Relaxed structures: Pca21 HfO2(100) on I41/a ZrGeO4(001)

1 cell of HfO2(100) on 1 of ZrGeO4(001), with [010] along [100]; the film is strained by −2.9% and −3.4% in the plane and +2.5% along its normal. The learned potential PET-MAD placed the film on the substrate, for up to three pairs of terminations. DFT then relaxed up to 6 Å on each side of the interface, with the rest of the substrate held and the rest of the film rigid, and the same atoms of each slab alone.

The interface (7 Ge, 14 Hf, 56 O and 7 Zr atoms), relaxed in r2SCAN+rVV10:
84
Lattice="4.8685 0 0 0 4.8685 0 0 0 50.4" pbc="T T F"
O 1.043 1.234 6.891
O 3.822 3.633 6.891
Ge 0 4.867 7.625
Zr 2.433 2.433 7.852
O 3.622 0.885 8.563
O 1.246 3.982 8.562
O 1.318 1.591 9.592
O 3.55 3.276 9.592
Ge 0 2.434 10.417
Zr 2.434 4.867 10.407
O 4.026 1.128 11.268
O 0.843 3.741 11.267
O 1.594 1.137 12.19
O 3.275 3.732 12.19
Zr 0 0 13.058
Ge 2.434 2.434 13.058
O 3.732 1.594 13.926
O 1.137 3.275 13.926
O 1.137 0.84 14.828
O 3.732 4.028 14.828
Ge 2.434 0 15.696
Zr 0 2.434 15.696
O 3.275 1.297 16.564
O 1.594 3.571 16.564
O 0.84 1.297 17.466
O 4.028 3.571 17.466
Ge 0 0 18.334
Zr 2.434 2.434 18.334
O 3.571 0.84 19.202
O 1.297 4.028 19.202
O 1.284 1.593 20.114
O 3.57 3.271 20.091
Ge 4.86 2.444 20.975
Zr 2.43 4.867 20.968
O 0.837 3.754 21.807
O 4.021 1.172 21.888
O 1.609 1.118 22.748
O 3.303 3.689 22.692
Zr 4.865 0.005 23.612
Ge 2.454 2.427 23.581
O 1.126 3.257 24.367
O 3.533 1.503 24.651
O 3.763 3.958 25.203
O 0.979 0.819 25.455
Hf 0.035 2.571 26.111
Hf 2.59 0.139 26.447
O 1.707 3.202 26.981
O 3.955 1.354 27.482
O 3.971 3.787 27.778
O 1.682 0.75 28.273
Hf 2.631 2.577 28.796
Hf 4.866 0.136 29.158
O 0.931 3.167 29.66
O 3.52 1.362 30.226
O 3.519 3.795 30.411
O 0.923 0.726 30.985
Hf 0.006 2.571 31.473
Hf 2.639 0.14 31.847
O 1.714 3.155 32.338
O 3.985 1.366 32.93
O 3.986 3.8 33.068
O 1.714 0.721 33.659
Hf 2.639 2.575 34.15
Hf 0.006 0.138 34.525
O 0.925 3.162 35.013
O 3.52 1.365 35.606
O 3.519 3.798 35.746
O 0.923 0.726 36.339
Hf 0.006 2.571 36.827
Hf 2.639 0.14 37.201
O 1.714 3.155 37.692
O 3.984 1.358 38.244
O 3.969 3.793 38.496
O 1.687 0.77 38.989
Hf 2.628 2.548 39.53
Hf 0.031 0.129 39.888
O 1.026 3.28 40.464
O 3.595 1.357 40.859
O 3.617 3.791 41.341
O 1.058 0.918 41.648
Hf 0.044 2.496 42.318
Hf 2.577 0.118 42.555
O 1.375 3.579 43.317
O 3.74 1.386 43.509

The strained slab of Pca21 HfO2(100) alone (14 Hf and 28 O atoms), relaxed in r2SCAN+rVV10:
42
Lattice="4.8685 0 0 0 4.8685 0 0 0 32" pbc="T T F"
O 3.768 3.827 6.834
O 1.266 1.145 7.037
Hf 0.065 2.563 7.784
Hf 2.599 0.064 8.022
O 1.577 3.36 8.695
O 3.893 1.367 8.993
O 3.916 3.796 9.482
O 1.623 0.838 9.887
Hf 2.606 2.569 10.45
Hf 0.014 0.12 10.809
O 0.948 3.204 11.344
O 3.537 1.361 11.84
O 3.522 3.791 12.095
O 0.923 0.728 12.648
Hf 0.006 2.574 13.136
Hf 2.639 0.142 13.509
O 1.714 3.157 14.001
O 3.985 1.368 14.592
O 3.987 3.802 14.731
O 1.714 0.723 15.322
Hf 2.639 2.577 15.812
Hf 0.006 0.141 16.188
O 0.925 3.164 16.676
O 3.52 1.367 17.269
O 3.519 3.8 17.409
O 0.923 0.728 18.002
Hf 0.006 2.574 18.49
Hf 2.639 0.142 18.863
O 1.714 3.157 19.355
O 3.984 1.36 19.907
O 3.97 3.796 20.159
O 1.687 0.772 20.652
Hf 2.628 2.55 21.192
Hf 0.031 0.132 21.551
O 1.026 3.282 22.127
O 3.595 1.359 22.522
O 3.617 3.793 23.003
O 1.058 0.92 23.311
Hf 0.044 2.499 23.981
Hf 2.577 0.12 24.218
O 1.375 3.581 24.98
O 3.74 1.388 25.172
